Relaxed structures: KMg2Cd2P3

In KMg2Cd2P3, every K atom was replaced by Na or Cs. Each began in the structure of KMg2Cd2P3, and the atoms and the lattice relaxed within its symmetry.

KMg2Cd2P3 (R-3m), relaxed in HSE06 (our DFT code):
{"group": "R-3m", "cell": {"a": 4.323, "c": 35.474}, "sites": [["Cd", "6c", 0, 0, 0.4111], ["K", "3a", 0, 0, 0], ["Mg", "6c", 0, 0, 0.1975], ["P", "3b", 0, 0, 0.5], ["P", "6c", 0, 0, 0.2684]]}

KMg2Cd2P3 (R-3m), relaxed in LDA (VASP):
{"group": "R-3m", "cell": {"a": 4.248, "c": 34.39}, "sites": [["Cd", "6c", 0, 0, 0.411], ["K", "3a", 0, 0, 0], ["Mg", "6c", 0, 0, 0.1983], ["P", "3b", 0, 0, 0.5], ["P", "6c", 0, 0, 0.2708]]}

KMg2Cd2P3 (R-3m), relaxed in SCAN+rVV10 (VASP):
{"group": "R-3m", "cell": {"a": 4.298, "c": 34.987}, "sites": [["Cd", "6c", 0, 0, 0.4102], ["K", "3a", 0, 0, 0], ["Mg", "6c", 0, 0, 0.198], ["P", "3b", 0, 0, 0.5], ["P", "6c", 0, 0, 0.2696]]}

KMg2Cd2P3 (R-3m), relaxed in r2SCAN+rVV10 (our DFT code):
{"group": "R-3m", "cell": {"a": 4.305, "c": 35.009}, "sites": [["Cd", "6c", 0, 0, 0.4103], ["K", "3a", 0, 0, 0], ["Mg", "6c", 0, 0, 0.1979], ["P", "3b", 0, 0, 0.5], ["P", "6c", 0, 0, 0.2696]]}

KMg2Cd2P3 (R-3m), relaxed in r2SCAN0 (our DFT code):
{"group": "R-3m", "cell": {"a": 4.307, "c": 35.319}, "sites": [["Cd", "6c", 0, 0, 0.4104], ["K", "3a", 0, 0, 0], ["Mg", "6c", 0, 0, 0.1975], ["P", "3b", 0, 0, 0.5], ["P", "6c", 0, 0, 0.2686]]}

NaMg2Cd2P3 (R-3m), relaxed in PBEsol (our DFT code):
{"group": "R-3m", "cell": {"a": 4.269, "c": 32.932}, "sites": [["Cd", "6c", 0, 0, 0.4047], ["Mg", "6c", 0, 0, 0.2001], ["Na", "3a", 0, 0, 0], ["P", "3b", 0, 0, 0.5], ["P", "6c", 0, 0, 0.2767]]}

NaMg2Cd2P3 (R-3m), relaxed in r2SCAN (our DFT code):
{"group": "R-3m", "cell": {"a": 4.3, "c": 33.137}, "sites": [["Cd", "6c", 0, 0, 0.4035], ["Mg", "6c", 0, 0, 0.1998], ["Na", "3a", 0, 0, 0], ["P", "3b", 0, 0, 0.5], ["P", "6c", 0, 0, 0.276]]}

NaMg2Cd2P3 (R-3m), relaxed in LDA (VASP):
{"group": "R-3m", "cell": {"a": 4.233, "c": 32.315}, "sites": [["Cd", "6c", 0, 0, 0.4044], ["Mg", "6c", 0, 0, 0.2004], ["Na", "3a", 0, 0, 0], ["P", "3b", 0, 0, 0.5], ["P", "6c", 0, 0, 0.2778]]}

NaMg2Cd2P3 (R-3m), relaxed in r2SCAN0 (our DFT code):
{"group": "R-3m", "cell": {"a": 4.289, "c": 33.103}, "sites": [["Cd", "6c", 0, 0, 0.4031], ["Mg", "6c", 0, 0, 0.1997], ["Na", "3a", 0, 0, 0], ["P", "3b", 0, 0, 0.5], ["P", "6c", 0, 0, 0.2757]]}

CsMg2Cd2P3 (R-3m), relaxed in PBEsol (our DFT code):
{"group": "R-3m", "cell": {"a": 4.299, "c": 37.092}, "sites": [["Cd", "6c", 0, 0, 0.4166], ["Cs", "3a", 0, 0, 0], ["Mg", "6c", 0, 0, 0.1961], ["P", "3b", 0, 0, 0.5], ["P", "6c", 0, 0, 0.2638]]}

CsMg2Cd2P3 (R-3m), relaxed in r2SCAN (our DFT code):
{"group": "R-3m", "cell": {"a": 4.335, "c": 37.65}, "sites": [["Cd", "6c", 0, 0, 0.4164], ["Cs", "3a", 0, 0, 0], ["Mg", "6c", 0, 0, 0.1956], ["P", "3b", 0, 0, 0.5], ["P", "6c", 0, 0, 0.2624]]}

CsMg2Cd2P3 (R-3m), relaxed in LDA (VASP):
{"group": "R-3m", "cell": {"a": 4.261, "c": 36.6}, "sites": [["Cd", "6c", 0, 0, 0.4168], ["Cs", "3a", 0, 0, 0], ["Mg", "6c", 0, 0, 0.1962], ["P", "3b", 0, 0, 0.5], ["P", "6c", 0, 0, 0.2643]]}

CsMg2Cd2P3 (R-3m), relaxed in SCAN+rVV10 (VASP):
{"group": "R-3m", "cell": {"a": 4.311, "c": 37.335}, "sites": [["Cd", "6c", 0, 0, 0.4167], ["Cs", "3a", 0, 0, 0], ["Mg", "6c", 0, 0, 0.1957], ["P", "3b", 0, 0, 0.5], ["P", "6c", 0, 0, 0.2625]]}

CsMg2Cd2P3 (R-3m), relaxed in r2SCAN+rVV10 (our DFT code):
{"group": "R-3m", "cell": {"a": 4.318, "c": 37.358}, "sites": [["Cd", "6c", 0, 0, 0.4162], ["Cs", "3a", 0, 0, 0], ["Mg", "6c", 0, 0, 0.1958], ["P", "3b", 0, 0, 0.5], ["P", "6c", 0, 0, 0.2629]]}

CsMg2Cd2P3 (R-3m), relaxed in r2SCAN0 (our DFT code):
{"group": "R-3m", "cell": {"a": 4.322, "c": 37.602}, "sites": [["Cd", "6c", 0, 0, 0.4162], ["Cs", "3a", 0, 0, 0], ["Mg", "6c", 0, 0, 0.1956], ["P", "3b", 0, 0, 0.5], ["P", "6c", 0, 0, 0.2622]]}
